Relaxed point defects in Sr3P2H4 (C2/m)

Each is one defect in a periodic cell, named by the atoms that it adds and removes. Nearby atoms may have rearranged, and its site needn't be the most stable one. Unless it was free, the lattice is the bulk crystal's, which may come from another functional.

One Sr vacancy (H32P16Sr23, charge -2), loosely relaxed in r2SCAN+rVV10:
71
Lattice="-7.1235 -8.9884 0.0012 7.1235 -8.9884 -0.0012 5.3509 0 10.8758" pbc="T T T"
Sr 3.624 -11.181 0.009
Sr 3.624 -6.795 0.009
Sr 0 -4.414 -0.001
H 0.017 -16.296 1.298
H 0.011 -1.677 1.296
H 3.865 -13.474 1.392
H 0.296 -11.295 1.41
H 3.813 -8.988 1.436
H 0.296 -6.682 1.41
H 3.866 -4.503 1.391
H -3.14 -8.986 1.549
P 2.515 -13.481 1.885
P -1.058 -11.229 1.891
P -4.527 -8.99 1.936
P 2.455 -8.988 1.903
P -1.058 -6.749 1.891
P 2.515 -4.494 1.884
P 6.046 -11.297 1.97
P 6.046 -6.679 1.971
Sr 1.46 -15.739 3.712
Sr 5.013 -8.989 3.708
Sr 1.457 -2.239 3.712
Sr 5.035 -13.472 3.756
Sr 1.457 -11.243 3.765
Sr -2.081 -8.988 3.813
Sr 1.457 -6.731 3.765
Sr 5.032 -4.503 3.757
H 3.941 -15.711 4.641
H 0.348 -13.438 4.615
H 3.873 -11.245 4.614
H 0.365 -8.988 4.642
H 7.464 -8.987 4.559
H 3.873 -6.732 4.615
H 0.349 -4.54 4.617
H 3.941 -2.264 4.641
H 1.41 -15.711 6.234
H 4.987 -8.988 6.232
H 1.412 -2.263 6.235
H 5.003 -13.436 6.258
H 1.482 -11.244 6.255
H -2.111 -8.988 6.316
H 1.479 -6.733 6.259
H 5.005 -4.54 6.258
Sr 0.319 -13.468 7.118
Sr 3.894 -11.243 7.108
Sr 7.431 -8.988 7.056
Sr 3.895 -6.732 7.108
Sr 0.318 -4.503 7.115
Sr 3.894 -15.737 7.16
Sr 0.342 -8.991 7.165
Sr 3.895 -2.24 7.161
P -0.694 -11.296 8.904
P 9.878 -8.988 8.936
P -0.694 -6.681 8.901
P 2.837 -13.481 8.988
P 6.41 -11.228 8.98
P 2.899 -8.987 8.972
P 6.41 -6.747 8.981
P 2.836 -4.495 8.988
H 8.491 -8.986 9.32
H 1.54 -8.989 9.436
H 1.488 -13.475 9.484
H 5.057 -11.294 9.463
H 5.057 -6.682 9.463
H 1.486 -4.505 9.481
H 5.332 -16.289 9.573
H 5.345 -1.656 9.572
Sr 5.352 -13.562 10.873
Sr 1.729 -11.181 10.864
Sr 5.353 -8.988 10.874
Sr 1.727 -6.796 10.864

One P vacancy (H32P15Sr24, charge +1), loosely relaxed in r2SCAN+rVV10:
71
Lattice="-7.1235 -8.9884 0.0012 7.1235 -8.9884 -0.0012 5.3509 0 10.8758" pbc="T T T"
Sr 7.103 -8.989 0.005
H 0.33 -15.706 1.395
H 3.884 -13.519 1.409
H 0.291 -11.175 1.393
H 3.876 -8.989 1.392
H 0.291 -6.802 1.393
H 3.884 -4.459 1.409
H 0.331 -2.272 1.395
H -4.509 -8.987 1.765
P 2.533 -13.554 1.901
P -1.051 -11.242 1.904
P 6.11 -11.222 1.913
P 2.531 -8.989 1.902
P 6.11 -6.756 1.913
P -1.051 -6.736 1.904
P 2.533 -4.423 1.901
Sr -2.083 -8.989 3.721
Sr 1.439 -15.721 3.795
Sr 5.042 -13.492 3.767
Sr 1.485 -11.25 3.763
Sr 5.037 -8.989 3.769
Sr 1.485 -6.728 3.763
Sr 5.043 -4.486 3.766
Sr 1.439 -2.257 3.796
H 3.854 -15.839 4.534
H 3.854 -2.138 4.534
H 0.369 -13.513 4.602
H 3.945 -11.251 4.583
H 0.342 -8.989 4.564
H 7.614 -8.989 4.567
H 3.945 -6.726 4.583
H 0.369 -4.465 4.602
H -2.089 -8.989 6.245
H 1.447 -15.712 6.282
H 5.011 -13.538 6.265
H 1.458 -11.23 6.261
H 5.047 -8.989 6.26
H 1.458 -6.748 6.261
H 5.011 -4.439 6.265
H 1.447 -2.266 6.282
Sr 3.896 -15.744 7.098
Sr 0.347 -13.46 7.116
Sr 3.91 -11.24 7.093
Sr 0.346 -8.989 7.079
Sr 7.481 -8.989 7.112
Sr 3.91 -6.737 7.093
Sr 0.347 -4.518 7.116
Sr 3.896 -2.234 7.099
P 2.865 -13.466 8.987
P -0.693 -11.202 9.01
P 6.42 -11.243 8.969
P 2.858 -8.989 8.983
P 9.989 -8.989 8.989
P -0.693 -6.775 9.01
P 6.42 -6.735 8.969
P 2.865 -4.512 8.987
H 1.487 -8.989 9.425
H 5.069 -15.731 9.473
H 1.513 -13.46 9.48
H 5.07 -11.24 9.469
H 8.638 -8.989 9.482
H 5.07 -6.738 9.469
H 1.513 -4.517 9.48
H 5.069 -2.246 9.474
Sr 5.378 -13.484 10.872
Sr 8.927 -11.255 10.874
Sr 1.839 -11.201 10.868
Sr 5.389 -8.989 10.855
Sr 1.839 -6.777 10.868
Sr 8.927 -6.723 10.874
Sr 5.378 -4.493 10.872

One H vacancy (H31P16Sr24, charge +1), relaxed in r2SCAN+rVV10:
71
Lattice="-7.1235 -8.9884 0.0012 7.1235 -8.9884 -0.0012 5.3509 0 10.8758" pbc="T T T"
Sr -0.001 -13.493 0.006
Sr 3.572 -11.236 0.001
Sr -7.112 -8.99 0.006
Sr -0.029 -8.99 0.022
Sr 3.573 -6.744 0.001
Sr -0.001 -4.488 0.006
H 0.31 -15.787 1.417
H 3.899 -13.479 1.402
H 0.277 -11.231 1.403
H 3.802 -8.99 1.354
H 0.278 -6.749 1.404
H 3.899 -4.503 1.401
H 0.309 -2.194 1.416
H -3.288 -8.992 1.545
P 2.539 -13.435 1.867
P -1.07 -11.253 1.91
P 2.461 -8.99 1.876
P -1.069 -6.728 1.909
P 2.54 -4.545 1.867
P 6.107 -11.2 1.971
P -4.668 -8.99 1.955
P 6.107 -6.781 1.971
Sr 1.56 -15.565 3.7
Sr 4.84 -8.991 3.701
Sr 1.559 -2.416 3.699
Sr 5.05 -13.46 3.779
Sr 1.431 -11.232 3.775
Sr -2.09 -8.99 3.786
Sr 1.431 -6.748 3.775
Sr 5.049 -4.52 3.78
H 3.934 -15.68 4.595
H 0.389 -13.467 4.615
H 3.871 -11.21 4.591
H 0.352 -8.99 4.602
H 3.871 -6.771 4.591
H 0.389 -4.513 4.616
H 3.933 -2.3 4.594
H 5.222 -8.991 6.144
H 8.505 -11.046 6.153
H 8.505 -6.935 6.153
H 5.009 -13.472 6.273
H 1.437 -11.238 6.283
H -2.142 -8.99 6.277
H 1.437 -6.743 6.283
H 5.008 -4.508 6.272
Sr 3.901 -15.745 7.097
Sr 0.309 -13.475 7.119
Sr 3.896 -11.253 7.098
Sr 0.326 -8.991 7.102
Sr 3.897 -6.727 7.099
Sr 0.31 -4.505 7.119
Sr 3.902 -2.237 7.098
Sr 7.463 -8.99 7.274
P 2.84 -13.505 8.958
P 6.396 -11.253 9.003
P -0.721 -11.234 8.98
P 2.862 -8.99 8.965
P 9.989 -8.991 9.001
P -0.722 -6.747 8.979
P 6.396 -6.728 9.003
P 2.84 -4.475 8.96
H 1.495 -8.99 9.414
H 5.05 -15.737 9.469
H 1.492 -13.489 9.462
H 5.04 -11.236 9.481
H 8.656 -8.99 9.544
H 5.041 -6.744 9.481
H 1.492 -4.492 9.463
H 5.05 -2.243 9.469
Sr 1.798 -11.233 10.859
Sr 1.797 -6.748 10.859

One interstitial P atom (H32P17Sr24, charge +1), loosely relaxed in r2SCAN+rVV10:
73
Lattice="-7.1235 -8.9884 0.0012 7.1235 -8.9884 -0.0012 5.3509 0 10.8758" pbc="T T T"
H 3.86 -9.008 1.336
H 3.932 -4.61 1.342
H 0.345 -15.762 1.408
H 3.916 -13.354 1.371
H 0.224 -11.168 1.356
H 0.264 -6.774 1.373
H 0.316 -2.22 1.405
P 2.541 -13.383 1.783
P 2.507 -8.988 1.821
P 2.559 -4.604 1.763
P 6.089 -11.276 1.892
P -1.116 -11.215 1.877
P -1.082 -6.745 1.88
P 6.104 -6.695 1.864
P -4.836 -8.946 2.125
H -4.101 -10.189 2.229
Sr 5.004 -13.487 3.748
Sr 1.426 -11.139 3.728
Sr 5.004 -8.968 3.673
Sr 1.436 -6.84 3.736
Sr 5.013 -4.49 3.731
Sr 1.454 -15.169 3.821
Sr -2.168 -8.959 3.765
Sr 1.435 -2.843 3.795
P 8.341 -9.017 4.019
H 3.861 -15.629 4.543
H 3.88 -11.214 4.545
H 3.847 -2.324 4.494
H 0.261 -13.24 4.628
H 0.29 -8.984 4.557
H 3.885 -6.749 4.552
H 0.256 -4.758 4.638
H 2.261 -17.625 4.954
H 1.44 -11.174 6.249
H -2.158 -8.989 6.228
H 5.096 -8.986 6.155
H 4.963 -4.491 6.239
H 1.367 -15.557 6.271
H 4.971 -13.475 6.251
H 1.45 -6.805 6.255
H 1.376 -2.441 6.255
Sr 3.885 -11.221 7.046
Sr 3.835 -2.262 7.03
Sr 3.859 -15.722 7.053
Sr 0.276 -13.409 7.121
Sr 0.289 -8.987 7.075
Sr 7.46 -8.997 7.06
Sr 3.885 -6.754 7.059
Sr 0.28 -4.576 7.133
P 2.85 -13.481 8.914
P 6.383 -11.225 8.916
P 9.938 -8.998 8.891
P 6.391 -6.753 8.912
P 2.845 -4.511 8.939
P -0.756 -11.201 8.979
P 2.807 -8.991 8.989
P -0.74 -6.788 9.001
H 1.504 -13.543 9.421
H 5.038 -11.209 9.43
H 1.431 -8.979 9.418
H 8.589 -8.996 9.394
H 5.049 -6.767 9.433
H 1.499 -4.491 9.45
H 5.009 -2.268 9.443
H 5.024 -15.72 9.464
Sr 5.348 -13.462 10.829
Sr 1.817 -11.311 10.76
Sr 8.912 -11.216 10.783
Sr 5.332 -8.983 10.837
Sr 12.377 -9.006 10.84
Sr 8.924 -6.779 10.78
Sr 1.816 -6.71 10.842
Sr 5.344 -4.517 10.825

One interstitial P atom (H32P17Sr24, charge +3), loosely relaxed in r2SCAN+rVV10:
73
Lattice="-7.1235 -8.9884 0.0012 7.1235 -8.9884 -0.0012 5.3509 0 10.8758" pbc="T T T"
Sr 3.574 -11.273 0.037
Sr 7.066 -9.005 0.037
Sr 3.567 -6.751 0.032
H 0.302 -15.708 1.422
P -2.143 -8.952 1.414
H 3.809 -9.011 1.436
H 0.311 -2.304 1.427
H 3.78 -13.4 1.46
H 0.034 -7.158 1.492
H 3.793 -4.621 1.45
H 0.1 -10.73 1.588
P 6.087 -11.306 1.94
P 2.454 -9.011 1.92
P 6.081 -6.703 1.942
P 2.433 -13.483 1.964
P -4.211 -9.01 1.971
P 2.447 -4.525 1.956
P -1.246 -10.926 2.066
P -1.251 -7.02 2.133
Sr 1.445 -15.725 3.825
Sr 5.036 -9.007 3.785
Sr 1.448 -2.296 3.83
Sr 4.951 -13.496 3.859
Sr 1.484 -11.206 3.877
Sr 1.477 -6.804 3.856
Sr 4.952 -4.508 3.858
Sr -2.236 -9.026 4.358
H 7.546 -9.011 4.549
H 0.278 -13.377 4.568
H 3.903 -11.275 4.581
H 3.9 -6.738 4.571
H 0.289 -4.609 4.563
H 3.866 -15.767 4.719
H 0.229 -9.022 4.685
H 3.868 -2.269 4.735
H 1.382 -15.697 6.305
H 4.976 -13.521 6.311
H 4.989 -9.009 6.279
H 1.446 -6.82 6.328
H 4.974 -4.51 6.312
H 1.391 -2.32 6.31
H 1.466 -11.176 6.36
H -2.209 -9.008 6.678
Sr 3.931 -11.326 7.047
Sr 3.91 -6.705 7.035
Sr 0.299 -13.447 7.085
Sr 7.462 -9.011 7.057
Sr 0.305 -4.576 7.078
Sr 3.805 -15.698 7.215
Sr 0.218 -8.994 7.153
Sr 3.808 -2.33 7.224
P 2.786 -9.031 8.784
P 6.409 -11.318 8.939
P 6.384 -6.715 8.947
P 2.814 -13.463 9.021
P -0.762 -11.258 9.024
P 9.9 -9.012 9.022
P -0.772 -6.751 9.03
P 2.819 -4.574 9.027
H 1.457 -9.094 9.334
H 5.051 -11.313 9.433
H 5.025 -6.717 9.443
H 5.002 -15.773 9.522
H 1.445 -13.558 9.455
H 1.45 -4.458 9.455
H 5.016 -2.233 9.53
H 8.565 -9.014 9.57
H 3.242 -8.862 10.146
Sr 5.653 -9.029 10.603
Sr 1.659 -11.372 10.842
Sr 1.639 -6.647 10.847
Sr 5.335 -13.492 10.866
Sr 5.34 -4.518 10.866

One interstitial P atom (H32P17Sr24, charge -1), relaxed in r2SCAN+rVV10:
73
Lattice="-7.1235 -8.9884 0.0012 7.1235 -8.9884 -0.0012 5.3509 0 10.8758" pbc="T T T"
H 0.387 -15.753 1.335
H 3.882 -13.399 1.334
H 3.902 -8.986 1.329
H 0.382 -6.656 1.287
H 4.002 -4.513 1.305
H 0.323 -2.16 1.371
H 0.242 -11.215 1.516
H -3.292 -9.049 1.737
P 6.123 -6.739 1.703
P 2.622 -4.581 1.686
P 2.525 -13.416 1.81
P 2.553 -8.948 1.827
P -0.966 -6.624 1.784
P 6.092 -11.182 1.854
P -1.128 -11.214 1.959
P -4.697 -9.045 2.127
Sr 4.998 -13.401 3.709
Sr 1.503 -11.164 3.73
Sr 5.061 -8.851 3.714
Sr -1.871 -8.705 3.744
Sr 1.362 -2.798 3.707
Sr 1.46 -15.512 3.806
Sr 1.556 -6.651 3.752
Sr 5.101 -4.753 3.787
P -4.684 -9.252 4.345
H 4.09 -15.502 4.485
H 0.432 -13.328 4.514
H 3.93 -11.186 4.522
H 0.503 -8.901 4.536
H 3.847 -6.843 4.463
H 0.142 -4.731 4.556
H 6.387 -7.019 5.159
H 2.802 -4.254 5.206
H 5.041 -13.418 6.234
H 8.247 -11.28 6.212
H 1.529 -11.174 6.218
H 5.018 -9.076 6.182
H -1.912 -9.004 6.183
H 5.187 -4.296 6.213
H 1.633 -15.513 6.282
H 1.507 -6.798 6.253
Sr 3.711 -2.286 6.825
Sr 7.485 -8.812 6.86
Sr 4.01 -6.638 6.912
Sr 3.948 -15.755 6.955
Sr 0.381 -13.466 7.006
Sr 3.975 -11.208 7.045
Sr 0.426 -4.532 7.002
Sr 0.427 -8.982 7.059
P 10.001 -9.023 8.817
P 2.917 -13.455 8.897
P -0.67 -11.189 8.909
P 6.446 -11.175 8.906
P -0.653 -6.744 8.94
P 6.436 -6.711 8.902
P 2.908 -4.464 8.928
P 2.895 -8.942 8.98
H 8.629 -9.004 9.253
H 5.058 -2.208 9.256
H 5.111 -15.697 9.405
H 1.566 -13.476 9.389
H 1.521 -8.938 9.423
H 5.082 -6.74 9.384
H 1.541 -4.478 9.376
H 5.113 -11.197 9.458
Sr 8.978 -6.768 10.71
Sr 5.417 -4.433 10.749
Sr 5.393 -13.437 10.791
Sr 1.842 -11.245 10.809
Sr 8.939 -11.196 10.774
Sr -1.776 -8.993 10.771
Sr 5.406 -8.963 10.819
Sr 1.863 -6.68 10.83

One interstitial P atom (H32P17Sr24, charge -3), loosely relaxed in r2SCAN+rVV10:
73
Lattice="-7.1235 -8.9884 0.0012 7.1235 -8.9884 -0.0012 5.3509 0 10.8758" pbc="T T T"
H 0.293 -11.263 1.33
H -3.227 -8.991 1.34
H 3.8 -8.991 1.323
H 0.292 -6.72 1.337
H 0.318 -15.764 1.445
H 3.858 -13.477 1.409
H 3.857 -4.507 1.409
H 0.318 -2.218 1.444
P -4.615 -8.991 1.707
P 2.505 -13.5 1.904
P -1.039 -11.255 1.877
P 6.074 -11.227 1.883
P 2.475 -8.99 1.887
P 6.074 -6.755 1.883
P -1.041 -6.728 1.878
P 2.505 -4.482 1.906
Sr 4.922 -8.991 3.738
Sr 5.064 -13.426 3.769
Sr 1.43 -11.249 3.763
Sr -2.11 -8.993 3.835
Sr 1.429 -6.732 3.766
Sr 5.064 -4.556 3.767
Sr 1.538 -15.872 3.866
Sr 1.537 -2.109 3.866
H 4.091 -15.46 4.537
H 4.103 -2.513 4.532
H 0.335 -13.379 4.592
H 3.864 -11.229 4.578
H 0.52 -8.992 4.585
H 7.061 -8.993 4.586
H 3.865 -6.753 4.579
H 0.335 -4.603 4.592
P -4.445 -8.991 5.432
H 1.254 -15.472 6.331
H 5.035 -13.366 6.266
H 1.492 -11.233 6.28
H -1.71 -8.995 6.273
H 4.832 -8.991 6.277
H 1.493 -6.752 6.281
H 5.032 -4.611 6.265
H 1.259 -2.51 6.329
Sr 3.819 -15.877 6.997
Sr 7.467 -8.99 7.022
Sr 3.822 -2.105 6.997
Sr 0.292 -13.43 7.095
Sr 3.929 -11.25 7.094
Sr 0.435 -8.991 7.121
Sr 3.928 -6.731 7.095
Sr 0.294 -4.554 7.094
P 2.853 -13.501 8.954
P 6.398 -11.252 8.984
P -0.713 -11.228 8.979
P 2.883 -8.992 8.974
P -0.714 -6.755 8.978
P 6.396 -6.729 8.985
P 2.854 -4.481 8.955
P 9.979 -8.991 9.157
H 5.042 -15.762 9.416
H 1.501 -13.476 9.449
H 5.042 -2.221 9.415
H 5.065 -11.261 9.531
H 1.56 -8.991 9.541
H 8.586 -8.992 9.502
H 5.064 -6.72 9.532
H 1.502 -4.505 9.451
Sr 5.355 -13.519 10.867
Sr 1.796 -11.251 10.866
Sr 8.913 -11.25 10.871
Sr -1.768 -8.991 10.87
Sr 5.355 -8.991 10.869
Sr 1.796 -6.731 10.865
Sr 8.913 -6.732 10.87
Sr 5.355 -4.464 10.868

One interstitial P atom (H32P17Sr24, charge +2, atomic moments summing to 0.4 μB), loosely relaxed in r2SCAN+rVV10:
73
Lattice="-7.1235 -8.9884 0.0012 7.1235 -8.9884 -0.0012 5.3509 0 10.8758" pbc="T T T"
Sr -0.025 -13.482 0.023
Sr 3.573 -11.273 0.043
Sr 7.092 -9.004 0.04
Sr 3.569 -6.742 0.04
Sr -0.024 -4.526 0.016
H 0.301 -15.714 1.421
H 3.806 -13.452 1.45
H 3.81 -9.007 1.439
H 3.806 -4.567 1.446
H 0.305 -2.297 1.422
H 0.082 -10.895 1.526
P -2.115 -8.978 1.455
H 0.064 -7.092 1.499
P 2.455 -13.491 1.947
P 6.083 -11.267 1.938
P -4.224 -8.999 1.933
P 2.455 -9.007 1.922
P 6.08 -6.745 1.94
P 2.455 -4.518 1.945
P -1.245 -11.185 2.003
P -1.255 -6.815 2.007
Sr 1.465 -15.748 3.804
Sr 4.965 -13.479 3.835
Sr 1.442 -11.233 3.82
Sr 5.022 -9.006 3.781
Sr 1.44 -6.778 3.815
Sr 4.968 -4.528 3.833
Sr 1.465 -2.264 3.805
Sr -2.221 -9.017 4.271
H 0.309 -13.445 4.602
H 3.883 -11.267 4.595
H 7.519 -9.007 4.58
H 3.881 -6.745 4.591
H 0.307 -4.563 4.597
H 3.862 -15.75 4.747
H 0.238 -9.006 4.668
H 3.859 -2.268 4.752
H 1.385 -15.716 6.305
H 4.982 -13.499 6.311
H 1.437 -11.196 6.324
H 4.98 -9.006 6.282
H 1.434 -6.811 6.316
H 4.984 -4.515 6.31
H 1.388 -2.296 6.305
H -2.193 -9.005 6.629
Sr 0.3 -13.465 7.11
Sr 3.907 -11.304 7.069
Sr 7.462 -9.006 7.083
Sr 3.902 -6.708 7.064
Sr 0.301 -4.549 7.104
Sr 3.81 -15.704 7.222
Sr 0.232 -9.001 7.158
Sr 3.814 -2.31 7.225
P 2.792 -9.009 8.827
P 2.814 -13.467 9.017
P -0.763 -11.262 9.024
P 6.399 -11.298 8.957
P 9.91 -9.007 9.035
P -0.772 -6.746 9.024
P 6.388 -6.722 8.961
P 2.816 -4.547 9.014
H 1.448 -9.04 9.346
H 5.042 -11.307 9.447
H 5.007 -15.763 9.53
H 1.449 -13.54 9.463
H 5.031 -6.716 9.453
H 1.45 -4.461 9.457
H 5.017 -2.239 9.533
H 8.571 -9.009 9.57
H 3.197 -8.971 10.265
Sr 5.615 -9.017 10.658
Sr 1.677 -11.347 10.848
Sr 1.665 -6.661 10.838

One interstitial P atom (H32P17Sr24, charge -2, atomic moments summing to 0.4 μB), relaxed in r2SCAN+rVV10:
73
Lattice="-7.1235 -8.9884 0.0012 7.1235 -8.9884 -0.0012 5.3509 0 10.8758" pbc="T T T"
Sr 3.569 -11.249 0.01
Sr 3.568 -6.733 0.01
H 0.298 -11.256 1.333
H -3.238 -8.991 1.282
H 0.298 -6.726 1.335
H 0.344 -15.765 1.448
H 3.872 -13.481 1.411
H 3.843 -8.991 1.38
H 3.872 -4.501 1.411
H 0.344 -2.218 1.448
P -4.603 -8.991 1.729
P 2.516 -13.487 1.895
P -1.039 -11.26 1.868
P 6.105 -11.22 1.903
P 2.507 -8.991 1.911
P 6.105 -6.762 1.903
P -1.039 -6.722 1.869
P 2.516 -4.495 1.895
Sr -2.132 -8.992 3.743
Sr 1.59 -15.785 3.844
Sr 5.074 -13.424 3.766
Sr 1.443 -11.239 3.761
Sr 5.023 -8.991 3.767
Sr 1.443 -6.744 3.762
Sr 5.075 -4.558 3.765
Sr 1.591 -2.197 3.843
H 4.074 -15.454 4.537
H 4.076 -2.527 4.536
H 0.35 -13.389 4.587
H 3.894 -11.21 4.588
H 0.4 -8.992 4.574
H 7.338 -8.991 4.598
H 3.894 -6.772 4.588
H 0.35 -4.592 4.586
P -4.444 -8.991 5.432
H 1.281 -15.457 6.325
H 5.009 -13.389 6.273
H 1.464 -11.21 6.273
H -1.979 -8.991 6.263
H 4.959 -8.991 6.286
H 1.464 -6.772 6.273
H 5.009 -4.593 6.273
H 1.282 -2.526 6.324
Sr 3.769 -15.785 7.017
Sr 3.769 -2.197 7.017
Sr 0.283 -13.424 7.095
Sr 3.916 -11.238 7.099
Sr 0.334 -8.991 7.093
Sr 7.49 -8.991 7.117
Sr 3.916 -6.744 7.099
Sr 0.283 -4.558 7.095
P 2.851 -8.991 8.95
P 2.843 -13.488 8.964
P 6.397 -11.258 8.992
P -0.747 -11.22 8.958
P -0.747 -6.762 8.958
P 6.397 -6.723 8.992
P 2.842 -4.495 8.965
P 9.962 -8.991 9.132
H 5.015 -15.764 9.413
H 1.487 -13.481 9.449
H 1.487 -4.5 9.449
H 5.015 -2.219 9.413
H 5.061 -11.255 9.528
H 1.515 -8.991 9.482
H 5.061 -6.727 9.528
H 8.595 -8.991 9.576
Sr 5.355 -13.519 10.868
Sr 1.79 -11.25 10.85
Sr -1.769 -8.991 10.869
Sr 5.354 -8.991 10.869
Sr 1.79 -6.732 10.85
Sr 5.355 -4.464 10.868

One interstitial H atom (H33P16Sr24, charge +1), loosely relaxed in r2SCAN+rVV10:
73
Lattice="-7.1235 -8.9884 0.0012 7.1235 -8.9884 -0.0012 5.3509 0 10.8758" pbc="T T T"
Sr 0.012 -13.492 0.003
Sr 3.557 -11.24 0.015
Sr 3.552 -6.729 0.011
Sr 0.005 -4.489 0.008
H 0.297 -15.706 1.407
H 3.865 -13.505 1.419
H 0.271 -11.189 1.406
H -3.244 -9.059 1.435
H 3.857 -8.982 1.401
H 0.256 -6.803 1.403
H 3.859 -4.453 1.433
H 0.31 -2.286 1.409
H -4.845 -10.327 1.768
P 2.509 -13.565 1.896
P -1.08 -11.229 1.899
P 6.095 -11.219 1.927
P 2.509 -8.985 1.905
P -4.598 -8.934 1.902
P -1.09 -6.746 1.907
P 6.076 -6.743 1.917
P 2.499 -4.397 1.897
Sr 1.4 -15.693 3.849
Sr 5.008 -13.502 3.77
Sr 1.473 -11.252 3.762
Sr -2.026 -8.997 3.835
Sr 5.018 -8.984 3.77
Sr 1.466 -6.726 3.764
Sr 5.014 -4.474 3.771
Sr 1.387 -2.32 3.913
H 3.868 -15.797 4.579
H 0.337 -13.484 4.607
H 3.922 -11.252 4.574
H 0.372 -8.991 4.597
H 7.518 -9.003 4.612
H 3.916 -6.716 4.577
H 0.331 -4.501 4.626
H 3.854 -2.189 4.598
H 1.412 -15.716 6.303
H 4.995 -13.514 6.265
H 1.446 -11.24 6.267
H -2.089 -8.996 6.299
H 5.007 -8.984 6.264
H 1.444 -6.74 6.267
H 4.998 -4.461 6.269
H 1.413 -2.271 6.343
Sr 3.884 -15.754 7.098
Sr 0.318 -13.466 7.112
Sr 3.906 -11.247 7.074
Sr 0.35 -8.989 7.103
Sr 7.439 -8.983 7.135
Sr 3.898 -6.727 7.082
Sr 0.314 -4.519 7.13
Sr 3.888 -2.233 7.123
P 2.866 -13.517 8.945
P -0.708 -11.215 8.994
P 6.396 -11.245 8.983
P 2.859 -8.988 8.96
P 9.946 -8.986 8.982
P -0.722 -6.76 8.979
P 6.395 -6.726 8.983
P 2.857 -4.479 8.968
H 1.51 -13.542 9.431
H 5.049 -15.707 9.464
H 5.045 -11.243 9.479
H 1.507 -8.995 9.457
H 8.598 -8.985 9.483
H 5.043 -6.731 9.475
H 1.502 -4.441 9.452
H 5.065 -2.265 9.486
Sr 1.884 -11.306 10.722
Sr 12.403 -8.975 10.83
Sr 1.835 -6.695 10.76
Sr 5.362 -8.986 10.865

One interstitial H atom (H33P16Sr24, charge -1), relaxed in r2SCAN+rVV10:
73
Lattice="-7.1235 -8.9884 0.0012 7.1235 -8.9884 -0.0012 5.3509 0 10.8758" pbc="T T T"
Sr 3.565 -11.253 0.008
Sr 3.565 -6.729 0.008
H 0.324 -15.73 1.442
H 3.853 -13.49 1.421
H 0.286 -11.231 1.395
H -3.228 -8.993 1.37
H 3.84 -8.991 1.392
H 0.286 -6.75 1.396
H 3.853 -4.492 1.421
H 0.324 -2.253 1.442
P -4.599 -8.99 1.803
P 2.501 -13.513 1.916
P -1.063 -11.235 1.896
P 6.086 -11.231 1.903
P 2.493 -8.991 1.895
P 6.086 -6.751 1.902
P -1.064 -6.747 1.896
P 2.5 -4.469 1.916
Sr 1.531 -15.873 3.838
Sr 5.038 -13.47 3.764
Sr 1.443 -11.249 3.765
Sr -2.209 -8.992 3.847
Sr 4.99 -8.991 3.76
Sr 1.442 -6.733 3.766
Sr 5.038 -4.512 3.764
Sr 1.533 -2.108 3.838
H 7.305 -8.99 4.546
H 3.985 -15.653 4.56
H 0.355 -13.483 4.596
H 3.896 -11.237 4.592
H 0.361 -8.991 4.591
H 3.895 -6.745 4.592
H 0.354 -4.5 4.597
H 3.986 -2.33 4.56
H 2.672 -0.007 5.417
H 1.377 -15.654 6.3
H 5.003 -13.48 6.264
H 1.46 -11.238 6.269
H -1.951 -8.992 6.312
H 4.995 -8.991 6.27
H 1.46 -6.744 6.269
H 5.003 -4.501 6.264
H 1.375 -2.329 6.301
Sr 3.831 -15.869 7.027
Sr 7.57 -8.991 7.013
Sr 3.828 -2.112 7.024
Sr 0.321 -13.473 7.095
Sr 3.914 -11.247 7.096
Sr 0.365 -8.991 7.103
Sr 3.915 -6.735 7.096
Sr 0.32 -4.51 7.097
P 2.859 -13.513 8.945
P 2.859 -4.468 8.945
P -0.729 -11.234 8.956
P 6.423 -11.233 8.964
P 2.863 -8.991 8.965
P -0.729 -6.749 8.957
P 6.423 -6.748 8.964
P 9.958 -8.991 9.054
H 5.036 -15.727 9.424
H 1.506 -13.494 9.439
H 1.507 -4.488 9.44
H 5.035 -2.256 9.42
H 5.073 -11.23 9.465
H 1.519 -8.991 9.476
H 8.587 -8.991 9.484
H 5.074 -6.75 9.465
Sr 5.355 -13.493 10.869
Sr 1.793 -11.255 10.852
Sr -1.769 -8.992 10.868
Sr 5.355 -8.99 10.868
Sr 1.794 -6.727 10.852
Sr 5.355 -4.488 10.869
